Relaxed structures from a DFT study of C on P's site at the intrinsic stacking fault on (111) in AlP (F-43m)

They can include metastable forms, forms that only their symmetry keeps from distorting, and reference structures, such as a clean host or a free molecule. Many lattices were held, and may come from another functional. Learned potentials proposed many of the starting structures, and made any amorphous part.

A periodic cell with the fault and a point defect at one site (96 Al, 1 C and 95 P atoms, charge -1), relaxed in r2SCAN:
192
Lattice="11.6084 -6.7021 0 0 13.4042 0 0 0 25.2968" pbc="T T T"
P 5.813 -3.356 2.368
P 9.676 -3.352 2.366
P 0 0 2.365
P 3.868 -0.001 2.366
P 7.739 0 2.357
P 5.796 3.346 2.368
P 1.933 3.35 2.366
P 9.674 3.352 2.366
P 0 6.711 2.368
P 3.87 6.702 2.357
P 7.741 6.701 2.366
P 1.935 10.054 2.366
Al 7.748 -4.473 3.177
Al 1.933 -1.116 3.168
Al 5.806 -1.119 3.157
Al 9.674 -1.115 3.157
Al 0 2.232 3.168
Al 3.861 2.229 3.177
Al 7.737 2.233 3.157
Al 1.935 5.587 3.157
Al 5.803 5.583 3.157
Al 9.676 5.586 3.168
Al 0 8.946 3.177
Al 3.872 8.935 3.157
P 1.932 -1.116 5.537
P 5.808 -1.121 5.524
P 9.675 -1.113 5.524
P 0.001 2.23 5.537
P 7.735 2.232 5.524
P 1.934 5.59 5.524
P 5.801 5.581 5.524
P 9.677 5.586 5.537
P 3.875 8.934 5.524
P 7.759 -4.48 5.55
P 3.851 2.223 5.55
P 0.001 8.958 5.55
Al 3.871 -2.235 6.321
Al 7.745 -2.237 6.325
Al 5.8 1.113 6.325
Al 9.674 1.122 6.325
Al 0.001 4.468 6.321
Al 3.865 4.465 6.325
Al 7.739 4.467 6.321
Al 1.936 7.825 6.325
Al 5.81 7.816 6.325
Al 9.697 -5.598 6.376
Al 1.913 1.104 6.376
Al 0.001 11.196 6.376
P 9.726 -5.615 8.747
P 3.87 -2.234 8.682
P 7.749 -2.237 8.69
P 1.884 1.087 8.748
P 5.799 1.11 8.69
P 9.672 1.125 8.69
P 0.001 4.468 8.682
P 3.861 4.466 8.69
P 7.739 4.467 8.682
P 1.938 7.828 8.69
P 5.811 7.812 8.69
P 0 11.229 8.748
Al 5.807 -3.352 9.475
Al 9.682 -3.368 9.493
Al 3.852 0.001 9.493
Al 7.74 0 9.487
Al 1.928 3.334 9.493
Al 5.803 3.349 9.475
Al 9.684 3.365 9.493
Al 0.001 6.704 9.475
Al 3.87 6.702 9.487
Al 7.758 6.703 9.493
Al 1.925 10.068 9.493
Al 0.001 0 9.845
P 5.812 -3.356 11.847
P 5.798 3.346 11.847
P 0.001 6.71 11.847
P 9.707 -3.426 11.859
C 0.001 0 11.851
P 3.789 0.008 11.86
P 7.74 -0.001 11.862
P 1.903 3.276 11.86
P 9.723 3.416 11.86
P 3.87 6.702 11.862
P 7.821 6.71 11.86
P 1.887 10.118 11.86
Al 9.971 -5.757 12.517
Al 1.639 0.945 12.517
Al 0.001 11.512 12.517
Al 7.775 -2.268 12.627
Al 3.864 -2.231 12.614
Al 5.758 1.102 12.627
Al 9.685 1.164 12.627
Al 3.835 4.434 12.627
Al 0.001 4.46 12.614
Al 7.746 4.471 12.614
Al 5.851 7.805 12.627
Al 1.924 7.866 12.627
P 9.711 -5.606 14.942
P 1.899 1.096 14.942
P 0.001 11.212 14.942
P 3.875 -2.237 15
P 7.75 -2.241 15.008
P 5.794 1.111 15.008
P 9.675 1.129 15.008
P 0.001 4.474 15
P 3.86 4.461 15.008
P 7.734 4.465 15
P 1.934 7.831 15.008
P 5.816 7.813 15.008
Al 5.808 -3.353 15.785
Al 9.687 -3.383 15.761
Al 0.001 0 15.816
Al 3.836 0.004 15.761
Al 7.74 0 15.781
Al 1.922 3.319 15.761
Al 5.802 3.349 15.785
Al 9.695 3.378 15.761
Al 0.001 6.705 15.785
Al 3.87 6.702 15.781
Al 7.773 6.706 15.761
Al 1.915 10.08 15.761
P 9.677 -3.359 18.148
P 3.862 0.001 18.148
P 1.932 3.343 18.148
P 9.679 3.357 18.148
P 7.747 6.703 18.148
P 1.93 10.059 18.148
P 5.805 -3.352 18.162
P 0 0 18.188
P 7.739 0 18.16
P 5.804 3.35 18.163
P 0 6.702 18.163
P 3.87 6.702 18.16
Al 7.743 -4.471 18.945
Al 5.799 -1.114 18.942
Al 9.674 -1.124 18.942
Al 3.866 2.232 18.945
Al 7.745 2.237 18.942
Al 1.935 5.578 18.942
Al 5.811 5.588 18.942
Al 0 8.94 18.945
Al 3.864 8.939 18.942
Al 1.936 -1.118 18.956
Al 0 2.235 18.956
Al 9.673 5.584 18.956
P 7.74 -4.469 21.323
P 1.937 -1.119 21.333
P 5.803 -1.117 21.322
P 9.674 -1.119 21.322
P 0 2.236 21.333
P 3.869 2.233 21.324
P 7.74 2.235 21.322
P 1.934 5.583 21.322
P 5.806 5.585 21.322
P 9.671 5.584 21.333
P 0 8.937 21.323
P 3.868 8.937 21.322
Al 9.673 -5.585 22.12
Al 3.871 -2.235 22.122
Al 7.739 -2.234 22.114
Al 1.935 1.117 22.12
Al 5.804 1.117 22.114
Al 9.674 1.117 22.114
Al 0 4.47 22.122
Al 3.87 4.468 22.114
Al 7.737 4.467 22.122
Al 1.935 7.819 22.114
Al 5.804 7.819 22.114
Al 0 11.169 22.12
P 9.674 -5.585 24.495
P 3.873 -2.236 24.498
P 7.74 -2.235 24.49
P 1.935 1.117 24.495
P 5.803 1.116 24.49
P 9.674 1.118 24.49
P 0 4.472 24.498
P 3.869 4.467 24.49
P 7.736 4.466 24.498
P 1.935 7.82 24.49
P 5.805 7.819 24.49
P 0 11.17 24.495
Al 5.809 -3.354 25.291
Al 9.674 -3.351 25.29
Al 0 0 25.29
Al 3.87 0 25.29
Al 7.739 0 25.283
Al 5.8 3.348 25.291
Al 1.935 3.351 25.29
Al 9.674 3.351 25.29
Al 0 6.707 25.291
Al 3.87 6.702 25.283
Al 7.739 6.702 25.29
Al 1.935 10.053 25.29

A periodic cell with the fault and a point defect at one site (96 Al, 1 C and 95 P atoms, charge -1), relaxed in r2SCAN:
192
Lattice="11.6084 -6.7021 0 0 13.4042 0 0 0 25.2968" pbc="T T T"
P 5.806 -3.351 2.357
P 9.673 -3.35 2.352
P 0 0 2.356
P 3.87 0 2.355
P 7.74 -0.001 2.357
P 1.935 3.352 2.355
P 5.805 3.352 2.352
P 9.673 3.351 2.357
P 0.001 6.704 2.357
P 3.869 6.704 2.357
P 7.738 6.701 2.357
P 1.935 10.053 2.352
Al 1.935 -1.118 3.149
Al -0.001 2.235 3.15
Al 3.87 2.235 3.149
Al 7.741 -4.469 3.153
Al 5.804 -1.116 3.152
Al 9.676 -1.118 3.153
Al 7.738 2.233 3.153
Al 1.935 5.585 3.152
Al 5.803 5.585 3.153
Al 9.674 5.586 3.152
Al 0 8.939 3.153
Al 3.869 8.939 3.153
P 7.744 -4.47 5.526
P 1.935 -1.116 5.522
P 5.804 -1.116 5.523
P 9.678 -1.118 5.526
P 0.001 2.235 5.522
P 3.87 2.235 5.522
P 7.735 2.232 5.526
P 1.935 5.586 5.523
P 5.8 5.584 5.526
P 9.674 5.586 5.524
P 0 8.942 5.526
P 3.87 8.942 5.526
Al 9.68 -5.587 6.329
Al 3.869 -2.227 6.329
Al 7.74 -2.234 6.319
Al 1.935 1.118 6.319
Al 5.799 1.115 6.329
Al 9.674 1.118 6.319
Al 0.005 4.465 6.329
Al 3.864 4.466 6.329
Al 7.739 4.469 6.319
Al 1.935 7.821 6.318
Al 5.805 7.82 6.319
Al 0.001 11.177 6.329
P 9.688 -5.59 8.7
P 3.868 -2.219 8.699
P 7.738 -2.233 8.686
P 1.935 1.118 8.685
P 5.791 1.112 8.699
P 9.674 1.118 8.687
P 0.011 4.46 8.699
P 3.859 4.46 8.699
P 7.74 4.469 8.686
P 1.935 7.819 8.685
P 5.805 7.82 8.687
P 0.003 11.186 8.7
Al 9.674 -3.35 9.49
Al 5.8 -3.348 9.49
Al 0.022 0.013 9.539
Al 3.849 0.013 9.537
Al 7.735 0.003 9.49
Al 1.935 3.327 9.537
Al 5.804 3.352 9.489
Al 9.678 3.355 9.49
Al 0 6.698 9.489
Al 3.87 6.698 9.49
Al 7.744 6.705 9.49
Al 1.935 10.054 9.49
P 9.674 -3.351 11.857
P 5.797 -3.348 11.861
P 0.052 0.03 11.917
P 3.819 0.029 11.915
P 7.732 0.005 11.862
P 1.935 3.292 11.915
P 5.805 3.351 11.856
P 9.682 3.355 11.862
P -0.001 6.694 11.861
P 3.87 6.693 11.862
P 7.746 6.707 11.862
P 1.935 10.053 11.857
Al 7.738 -2.234 12.65
Al 7.74 4.469 12.65
Al 1.935 7.818 12.649
Al 9.692 -5.586 12.665
Al 3.862 -2.218 12.665
Al 5.786 1.116 12.665
Al 9.674 1.117 12.655
Al 0.011 4.454 12.664
Al 3.859 4.453 12.665
Al 5.804 7.819 12.655
Al 0.008 11.187 12.665
Al 1.935 1.117 13.012
P 9.755 -5.594 15.032
P 3.837 -2.161 15.031
P 7.732 -2.23 15.022
C 1.935 1.116 15.017
P 5.723 1.108 15.031
P 9.674 1.117 15.029
P 0.048 4.402 15.031
P 3.822 4.401 15.031
P 7.747 4.472 15.023
P 1.935 7.81 15.022
P 5.804 7.818 15.029
P 0.034 11.244 15.032
Al 0.297 0.171 15.678
Al 3.573 0.17 15.677
Al 1.935 3.007 15.677
Al 9.681 -3.356 15.784
Al 5.767 -3.321 15.79
Al 7.694 0.016 15.79
Al 5.798 3.346 15.784
Al 9.711 3.382 15.79
Al 0.009 6.654 15.79
Al 3.861 6.653 15.79
Al 7.785 6.718 15.79
Al 1.935 10.06 15.784
P 0.033 0.018 18.092
P 3.837 0.018 18.092
P 1.935 3.312 18.091
P 9.68 -3.355 18.166
P 5.797 -3.348 18.164
P 7.731 0.004 18.164
P 5.799 3.347 18.165
P 9.681 3.355 18.164
P 0 6.693 18.164
P 3.87 6.692 18.164
P 7.747 6.706 18.164
P 1.935 10.059 18.165
Al 7.74 -4.462 18.944
Al 1.935 -1.095 18.94
Al 5.767 -1.097 18.907
Al 9.668 -1.122 18.944
Al 0.02 2.222 18.94
Al 3.85 2.222 18.939
Al 7.738 2.241 18.944
Al 1.935 5.541 18.907
Al 5.81 5.58 18.944
Al 9.712 5.606 18.907
Al 0.007 8.932 18.944
Al 3.863 8.932 18.944
P 7.737 -4.467 21.323
P 1.935 -1.116 21.321
P 5.792 -1.111 21.298
P 9.671 -1.117 21.323
P 0.002 2.232 21.321
P 3.868 2.233 21.32
P 7.74 2.236 21.323
P 1.935 5.57 21.297
P 5.807 5.585 21.323
P 9.686 5.591 21.298
P 0.001 8.933 21.323
P 3.869 8.933 21.323
Al 9.676 -5.585 22.106
Al 3.868 -2.233 22.106
Al 7.728 -2.228 22.1
Al 1.935 1.117 22.112
Al 5.802 1.117 22.106
Al 9.673 1.117 22.111
Al 0.001 4.465 22.106
Al 3.869 4.465 22.106
Al 7.75 4.474 22.1
Al 1.935 7.805 22.099
Al 5.804 7.818 22.111
Al 0.001 11.171 22.106
P 9.673 -5.586 24.484
P 3.87 -2.235 24.484
P 7.735 -2.232 24.48
P 1.935 1.117 24.489
P 5.805 1.117 24.484
P 9.674 1.117 24.488
P 0 4.469 24.484
P 3.87 4.469 24.484
P 7.743 4.47 24.48
P 1.935 7.814 24.48
P 5.804 7.819 24.489
P 0 11.17 24.484
Al 5.804 -3.351 25.279
Al 9.672 -3.35 25.272
Al 0 0 25.278
Al 3.87 0 25.277
Al 7.739 0 25.278
Al 1.935 3.352 25.277
Al 5.807 3.352 25.273
Al 9.674 3.351 25.279
Al 0 6.701 25.279
Al 3.869 6.702 25.278
Al 7.74 6.702 25.279
Al 1.935 10.05 25.272

A periodic cell with the fault and a point defect at one site (96 Al, 1 C and 95 P atoms, charge -1), relaxed in r2SCAN:
192
Lattice="11.6084 -6.7021 0 0 13.4042 0 0 0 25.2968" pbc="T T T"
Al 5.807 -3.351 -0.001
Al 9.682 -3.355 0.017
Al 0.003 0.002 0.008
Al 3.868 0.001 0.008
Al 7.741 -0.001 -0.001
Al 1.935 3.349 0.008
Al 5.797 3.347 0.017
Al 9.673 3.351 -0.001
Al 0.001 6.704 -0.001
Al 3.87 6.704 -0.001
Al 7.739 6.701 -0.001
Al 1.935 10.062 0.017
P 5.808 -3.351 2.367
P 9.693 -3.362 2.39
P 0.004 0.002 2.377
P 3.867 0.002 2.376
P 7.741 -0.002 2.366
P 1.935 3.347 2.376
P 5.787 3.341 2.39
P 9.672 3.351 2.366
P 0.002 6.705 2.367
P 3.869 6.705 2.366
P 7.738 6.7 2.366
P 1.935 10.074 2.39
Al 7.743 -4.469 3.166
Al 1.935 -1.091 3.215
Al 5.803 -1.116 3.167
Al 9.677 -1.119 3.166
Al 0.023 2.222 3.215
Al 3.848 2.222 3.214
Al 7.737 2.233 3.166
Al 1.936 5.583 3.166
Al 5.802 5.584 3.166
Al 9.676 5.586 3.167
Al 0.001 8.94 3.166
Al 3.87 8.94 3.166
P 7.743 -4.47 5.53
P 5.795 -1.111 5.529
P 9.677 -1.119 5.53
P 7.736 2.233 5.53
P 1.935 5.574 5.529
P 5.802 5.583 5.53
P 9.685 5.591 5.529
P 0.001 8.94 5.531
P 3.87 8.94 5.53
P 1.935 -1.054 5.586
P 0.055 2.203 5.586
P 3.816 2.203 5.585
Al 9.692 -5.571 6.329
Al 11.606 -2.256 6.328
Al 7.731 -2.229 6.309
Al 5.787 1.131 6.328
Al 9.674 1.117 6.322
Al 3.873 4.446 6.328
Al 7.748 4.473 6.309
Al 1.935 7.81 6.309
Al 5.805 7.819 6.322
Al 0.022 11.179 6.328
Al 3.849 11.179 6.328
Al 1.936 1.118 6.68
P 9.756 -5.596 8.688
P 3.839 -2.158 8.688
P 7.731 -2.23 8.676
C 1.934 1.117 8.683
P 5.722 1.105 8.688
P 9.673 1.117 8.69
P 0.05 4.404 8.688
P 3.819 4.403 8.688
P 7.746 4.473 8.676
P 1.935 7.81 8.676
P 5.804 7.819 8.69
P 0.031 11.247 8.688
Al 9.681 -3.355 9.442
Al 0.296 0.171 9.353
Al 3.573 0.171 9.352
Al 1.934 3.009 9.352
Al 5.796 3.346 9.441
Al 1.935 10.062 9.442
Al 5.769 -3.318 9.457
Al 7.693 0.014 9.457
Al 9.709 3.385 9.457
Al 0.011 6.656 9.457
Al 3.858 6.655 9.457
Al 7.785 6.716 9.457
P 5.794 -3.345 11.838
P 9.668 -3.348 11.829
P 0.035 0.021 11.777
P 3.833 0.021 11.775
P 7.728 0.006 11.838
P 1.934 3.31 11.776
P 5.809 3.354 11.828
P 9.683 3.358 11.838
P 0 6.691 11.838
P 3.869 6.69 11.838
P 7.749 6.708 11.838
P 1.935 10.047 11.829
Al 9.706 -5.589 12.598
Al 3.857 -2.204 12.597
Al 7.735 -2.232 12.619
Al 5.771 1.113 12.597
Al 9.673 1.117 12.618
Al 0.02 4.442 12.597
Al 3.849 4.442 12.597
Al 7.742 4.47 12.619
Al 1.934 7.815 12.619
Al 5.804 7.819 12.618
Al 0.013 11.2 12.598
Al 1.935 1.117 12.655
P 9.68 -5.588 14.991
P 3.869 -2.226 14.99
P 7.741 -2.235 15.004
P 1.935 1.117 15.033
P 5.797 1.114 14.991
P 9.674 1.117 15.003
P 0.006 4.464 14.99
P 3.863 4.464 14.991
P 7.737 4.467 15.004
P 1.934 7.821 15.004
P 5.804 7.819 15.003
P 0 11.178 14.991
Al 9.68 -3.354 15.781
Al 5.801 -3.348 15.784
Al 3.871 -0.001 15.798
Al 7.734 0.002 15.784
Al 5.798 3.348 15.781
Al 1.935 3.353 15.798
Al 9.677 3.355 15.784
Al 0.001 6.698 15.784
Al 3.868 6.698 15.784
Al 7.743 6.704 15.784
Al 11.606 6.701 15.798
Al 1.935 10.061 15.78
P 9.675 -3.352 18.16
P 5.804 -3.35 18.163
P 3.872 -0.001 18.174
P 7.738 0 18.163
P 1.935 3.354 18.174
P 5.803 3.35 18.16
P 9.674 3.352 18.163
P 0 6.701 18.163
P 3.869 6.701 18.163
P 7.74 6.702 18.163
P 11.606 6.701 18.174
P 1.935 10.055 18.16
Al 7.74 -4.467 18.954
Al 1.935 -1.118 18.96
Al 5.807 -1.118 18.963
Al 9.674 -1.118 18.954
Al -0.001 2.235 18.96
Al 3.87 2.235 18.96
Al 7.738 2.235 18.954
Al 1.935 5.588 18.963
Al 5.804 5.584 18.954
Al 9.672 5.584 18.963
Al 0.001 8.937 18.954
Al 3.869 8.937 18.954
P 7.74 -4.468 21.33
P 1.935 -1.117 21.335
P 5.807 -1.119 21.338
P 9.675 -1.118 21.33
P 0 2.234 21.335
P 3.87 2.235 21.335
P 7.738 2.234 21.33
P 1.935 5.589 21.338
P 5.804 5.584 21.33
P 9.671 5.584 21.338
P 0.001 8.937 21.33
P 3.87 8.938 21.33
Al 9.674 -5.585 22.131
Al 3.87 -2.234 22.131
Al 7.744 -2.236 22.132
Al 1.935 1.117 22.129
Al 5.805 1.117 22.131
Al 9.674 1.117 22.124
Al 0 4.468 22.131
Al 3.87 4.469 22.131
Al 7.735 4.466 22.132
Al 1.935 7.824 22.132
Al 5.805 7.819 22.123
Al 0 11.17 22.131
P 9.676 -5.586 24.503
P 3.87 -2.232 24.503
P 7.747 -2.238 24.505
P 1.935 1.117 24.501
P 5.804 1.116 24.503
P 9.674 1.117 24.495
P 0.002 4.468 24.503
P 3.869 4.468 24.503
P 7.732 4.464 24.505
P 1.935 7.828 24.505
P 5.805 7.82 24.495
P 0.001 11.172 24.503

A periodic cell with the fault and a point defect at one site (96 Al, 1 C and 95 P atoms, charge -1), relaxed in r2SCAN:
192
Lattice="11.6084 -6.7021 0 0 13.4042 0 0 0 25.2968" pbc="T T T"
P 9.675 -3.351 2.347
P 5.801 -3.349 2.343
P 3.871 -0.001 2.347
P 1.936 3.351 2.347
P 5.81 3.353 2.343
P 9.674 3.35 2.347
P 0.001 6.697 2.343
P 7.739 6.701 2.347
P 1.936 10.052 2.347
P 0.001 -0.001 2.352
P 7.74 0 2.352
P 3.87 6.702 2.352
Al 7.737 -4.467 3.135
Al 1.936 -1.118 3.141
Al 5.804 -1.117 3.142
Al 9.675 -1.118 3.142
Al 0.001 2.234 3.141
Al 3.873 2.235 3.135
Al 7.74 2.234 3.142
Al 1.935 5.584 3.142
Al 5.806 5.585 3.142
Al 9.674 5.584 3.141
Al 0.001 8.933 3.135
Al 3.87 8.936 3.142
P 7.739 -4.468 5.511
P 1.936 -1.118 5.515
P 5.805 -1.119 5.517
P 9.676 -1.117 5.517
P 0.001 2.234 5.515
P 3.871 2.234 5.511
P 7.739 2.234 5.517
P 1.934 5.585 5.517
P 5.805 5.583 5.517
P 9.674 5.584 5.515
P 0.001 8.934 5.511
P 3.871 8.937 5.517
Al 9.673 -5.585 6.308
Al 3.869 -2.234 6.315
Al 7.741 -2.235 6.311
Al 1.937 1.117 6.308
Al 5.804 1.116 6.311
Al 9.675 1.118 6.311
Al 0.001 4.466 6.315
Al 3.869 4.467 6.311
Al 7.741 4.468 6.315
Al 1.935 7.82 6.311
Al 5.806 7.818 6.311
Al 0.001 11.169 6.308
P 9.675 -5.585 8.679
P 3.867 -2.233 8.687
P 7.742 -2.236 8.683
P 1.935 1.117 8.679
P 5.802 1.116 8.683
P 9.675 1.12 8.683
P 0.001 4.465 8.687
P 3.867 4.466 8.683
P 7.742 4.469 8.687
P 1.935 7.822 8.683
P 5.808 7.818 8.683
P 0.001 11.17 8.679
Al 5.804 -3.351 9.484
Al 9.675 -3.357 9.495
Al 0.001 0 9.483
Al 3.865 0.002 9.495
Al 7.739 0 9.483
Al 1.935 3.346 9.495
Al 5.805 3.351 9.484
Al 9.679 3.354 9.495
Al 0 6.701 9.484
Al 3.87 6.702 9.483
Al 7.745 6.704 9.495
Al 1.931 10.056 9.495
P 5.803 -3.35 11.858
P 9.675 -3.365 11.872
P 0 0 11.855
P 3.857 0.006 11.872
P 7.739 0 11.858
P 1.934 3.337 11.872
P 5.806 3.352 11.858
P 9.685 3.359 11.872
P 0 6.7 11.858
P 3.87 6.702 11.858
P 7.752 6.708 11.872
P 1.924 10.061 11.872
Al 9.695 -5.597 12.707
Al 3.868 -2.233 12.666
Al 7.742 -2.236 12.66
Al 1.914 1.105 12.707
Al 5.801 1.116 12.66
Al 9.675 1.12 12.66
Al 0 4.465 12.666
Al 3.867 4.466 12.66
Al 7.742 4.469 12.666
Al 1.934 7.822 12.66
Al 5.808 7.818 12.66
Al 0 11.195 12.707
P 3.861 -2.229 15.035
P 7.742 -2.237 15.031
P 5.801 1.117 15.031
P 9.675 1.121 15.031
P 0 4.458 15.035
P 3.867 4.465 15.031
P 7.748 4.473 15.035
P 1.933 7.823 15.031
P 5.808 7.819 15.031
P 9.727 -5.616 15.083
P 1.882 1.086 15.084
P 0 11.232 15.083
Al 9.67 -3.374 15.829
Al 5.797 -3.347 15.813
Al 3.852 0.015 15.829
Al 7.739 0 15.819
Al 1.939 3.328 15.829
Al 5.812 3.356 15.813
Al 9.696 3.36 15.829
Al 0 6.694 15.813
Al 3.87 6.702 15.819
Al 7.757 6.717 15.829
Al 1.913 10.062 15.829
Al 0 0 16.175
P 9.724 -3.416 18.188
P 5.799 -3.348 18.18
C 0.001 -0.001 18.177
P 3.789 -0.011 18.188
P 7.739 0 18.186
P 1.885 3.286 18.188
P 5.81 3.354 18.18
P 9.705 3.426 18.188
P 0 6.696 18.18
P 3.87 6.702 18.186
P 7.82 6.691 18.188
P 1.904 10.128 18.188
Al 1.64 -0.946 18.841
Al 0.001 1.891 18.841
Al 9.97 5.756 18.841
Al 7.75 -4.474 18.942
Al 9.684 -1.164 18.95
Al 5.76 -1.102 18.95
Al 3.86 2.228 18.942
Al 7.775 2.266 18.95
Al 1.925 5.539 18.95
Al 5.849 5.6 18.95
Al 0 8.948 18.942
Al 3.835 8.967 18.95
P 7.745 -4.472 21.324
P 1.904 -1.099 21.254
P 5.798 -1.113 21.324
P 9.674 -1.125 21.323
P 0.001 2.197 21.253
P 3.865 2.231 21.324
P 7.747 2.238 21.323
P 1.935 5.577 21.324
P 5.812 5.589 21.323
P 9.706 5.603 21.254
P 0.001 8.943 21.324
P 3.863 8.94 21.324
Al 9.693 -5.596 22.099
Al 3.834 -2.213 22.068
Al 7.734 -2.239 22.104
Al 1.916 1.106 22.1
Al 5.804 1.124 22.104
Al 9.681 1.114 22.104
Al 0.001 4.426 22.067
Al 3.876 4.464 22.104
Al 7.776 4.489 22.067
Al 1.929 7.816 22.104
Al 5.806 7.826 22.104
Al 0.001 11.192 22.099
P 9.676 -5.586 24.48
P 3.859 -2.228 24.458
P 7.737 -2.234 24.483
P 1.934 1.116 24.481
P 5.807 1.119 24.483
P 9.676 1.114 24.482
P 0.001 4.454 24.458
P 3.873 4.468 24.483
P 7.751 4.474 24.458
P 1.934 7.816 24.483
P 5.803 7.821 24.482
P 0.001 11.171 24.48
Al 9.675 -3.354 25.265
Al 5.794 -3.345 25.26
Al 0.001 0 25.272
Al 3.868 0 25.266
Al 7.74 0 25.271
Al 1.935 3.349 25.266
Al 5.816 3.357 25.26
Al 9.676 3.352 25.265
Al 0.001 6.689 25.26
Al 3.87 6.702 25.271
Al 7.742 6.702 25.265
Al 1.934 10.054 25.265

A periodic cell with the fault and a point defect at one site (96 Al, 1 C and 95 P atoms, charge -1), relaxed in r2SCAN:
192
Lattice="11.6084 -6.7021 0 0 13.4042 0 0 0 25.2968" pbc="T T T"
Al 9.67 -3.373 0.01
Al 3.852 0.015 0.01
Al 7.739 0.001 0.001
Al 1.939 3.33 0.01
Al 9.695 3.36 0.01
Al 3.87 6.703 0.001
Al 7.757 6.717 0.01
Al 1.914 10.062 0.01
Al 0 0.002 0.355
P 9.724 -3.414 2.37
P 5.798 -3.346 2.361
C 0 0.002 2.358
P 3.789 -0.01 2.37
P 7.739 0.001 2.368
P 1.886 3.288 2.37
P 5.811 3.356 2.361
P 9.705 3.427 2.37
P 0 6.696 2.361
P 3.87 6.704 2.368
P 7.82 6.693 2.37
P 1.904 10.13 2.37
Al 1.639 -0.945 3.023
Al 0.001 1.894 3.022
Al 9.97 5.757 3.022
Al 7.748 -4.472 3.123
Al 9.683 -1.162 3.132
Al 5.759 -1.1 3.132
Al 3.861 2.23 3.124
Al 7.775 2.266 3.132
Al 1.926 5.54 3.132
Al 5.849 5.602 3.132
Al 0 8.948 3.124
Al 3.834 8.969 3.132
P 1.902 -1.097 5.436
P 0 2.199 5.436
P 9.706 5.605 5.436
P 7.744 -4.47 5.506
P 5.797 -1.111 5.506
P 9.674 -1.124 5.506
P 3.864 2.232 5.506
P 7.746 2.24 5.506
P 1.935 5.578 5.506
P 5.812 5.591 5.506
P 0 8.944 5.506
P 3.862 8.942 5.506
Al 3.833 -2.212 6.249
Al 0 4.428 6.249
Al 7.775 4.49 6.249
Al 9.692 -5.594 6.281
Al 7.733 -2.237 6.286
Al 1.916 1.108 6.281
Al 5.803 1.126 6.286
Al 9.68 1.115 6.285
Al 3.876 4.465 6.285
Al 1.928 7.818 6.286
Al 5.805 7.828 6.286
Al 0 11.193 6.281
P 3.857 -2.226 8.64
P 0 4.455 8.639
P 7.751 4.477 8.639
P 9.675 -5.585 8.662
P 7.736 -2.233 8.664
P 1.933 1.118 8.662
P 5.805 1.121 8.664
P 9.675 1.116 8.663
P 3.872 4.47 8.663
P 1.933 7.818 8.664
P 5.803 7.823 8.664
P 0 11.173 8.662
Al 5.793 -3.343 9.446
Al 5.815 3.359 9.446
Al 0 6.691 9.446
Al 9.674 -3.352 9.453
Al 0 0.001 9.459
Al 3.867 0.002 9.453
Al 7.739 0.001 9.456
Al 1.934 3.35 9.453
Al 9.675 3.354 9.453
Al 3.869 6.704 9.456
Al 7.741 6.704 9.453
Al 1.933 10.056 9.453
P 5.8 -3.348 11.833
P 9.674 -3.35 11.838
P 0 0.001 11.842
P 3.869 0.001 11.838
P 7.739 0.001 11.839
P 1.934 3.352 11.837
P 5.808 3.354 11.832
P 9.673 3.352 11.837
P 0 6.698 11.832
P 3.869 6.703 11.839
P 7.738 6.703 11.838
P 1.935 10.054 11.838
Al 9.673 -5.584 12.634
Al 3.868 -2.232 12.637
Al 7.737 -2.234 12.631
Al 1.935 1.119 12.634
Al 5.804 1.12 12.631
Al 9.675 1.117 12.631
Al 0 4.468 12.637
Al 3.871 4.468 12.631
Al 7.739 4.47 12.637
Al 1.932 7.819 12.631
Al 5.804 7.822 12.631
Al 0 11.17 12.634
P 9.673 -5.584 15.016
P 3.871 -2.234 15.019
P 7.739 -2.234 15.014
P 1.935 1.118 15.016
P 5.803 1.118 15.014
P 9.674 1.119 15.014
P 0 4.47 15.019
P 3.869 4.468 15.013
P 7.737 4.468 15.019
P 1.934 7.821 15.014
P 5.805 7.82 15.014
P 0 11.171 15.016
Al 5.807 -3.352 15.813
Al 9.673 -3.351 15.812
Al 0 0.001 15.809
Al 3.869 0.001 15.812
Al 7.739 0.001 15.806
Al 1.935 3.351 15.812
Al 5.801 3.35 15.813
Al 9.674 3.352 15.812
Al 0 6.706 15.813
Al 3.869 6.703 15.806
Al 7.739 6.703 15.812
Al 1.934 10.054 15.812
P 5.811 -3.354 18.186
P 9.675 -3.351 18.184
P 0 0.001 18.181
P 3.868 0 18.184
P 7.739 0.001 18.177
P 5.797 3.348 18.186
P 1.934 3.351 18.184
P 9.674 3.353 18.184
P 0 6.711 18.186
P 3.869 6.703 18.177
P 7.74 6.702 18.184
P 1.935 10.055 18.184
Al 7.746 -4.472 18.994
Al 1.932 -1.115 18.986
Al 5.805 -1.118 18.977
Al 9.675 -1.115 18.977
Al 0 2.232 18.986
Al 3.862 2.23 18.994
Al 7.737 2.235 18.977
Al 1.934 5.587 18.977
Al 5.803 5.584 18.977
Al 9.676 5.587 18.986
Al 0 8.945 18.994
Al 3.871 8.937 18.977
P 5.806 -1.119 21.345
P 9.675 -1.114 21.345
P 7.737 2.235 21.345
P 1.934 5.588 21.344
P 5.803 5.583 21.345
P 3.872 8.937 21.345
P 7.757 -4.478 21.366
P 1.932 -1.115 21.354
P 0 2.231 21.354
P 3.852 2.224 21.366
P 9.677 5.587 21.354
P 0 8.958 21.367
Al 3.868 -2.232 22.146
Al 7.742 -2.236 22.143
Al 5.801 1.116 22.143
Al 9.675 1.121 22.143
Al 0 4.467 22.146
Al 3.867 4.466 22.143
Al 7.741 4.47 22.146
Al 1.934 7.823 22.143
Al 5.808 7.818 22.144
Al 9.695 -5.597 22.191
Al 1.913 1.105 22.191
Al 0 11.196 22.191
P 3.86 -2.228 24.509
P 7.742 -2.236 24.508
P 5.801 1.116 24.508
P 9.675 1.121 24.508
P 0 4.458 24.508
P 3.867 4.467 24.508
P 7.749 4.474 24.508
P 1.935 7.824 24.508
P 5.808 7.819 24.508
P 9.727 -5.614 24.561
P 1.882 1.088 24.562
P 0 11.233 24.562
Al 5.796 -3.345 25.29
Al 5.813 3.356 25.29
Al 0 6.694 25.29
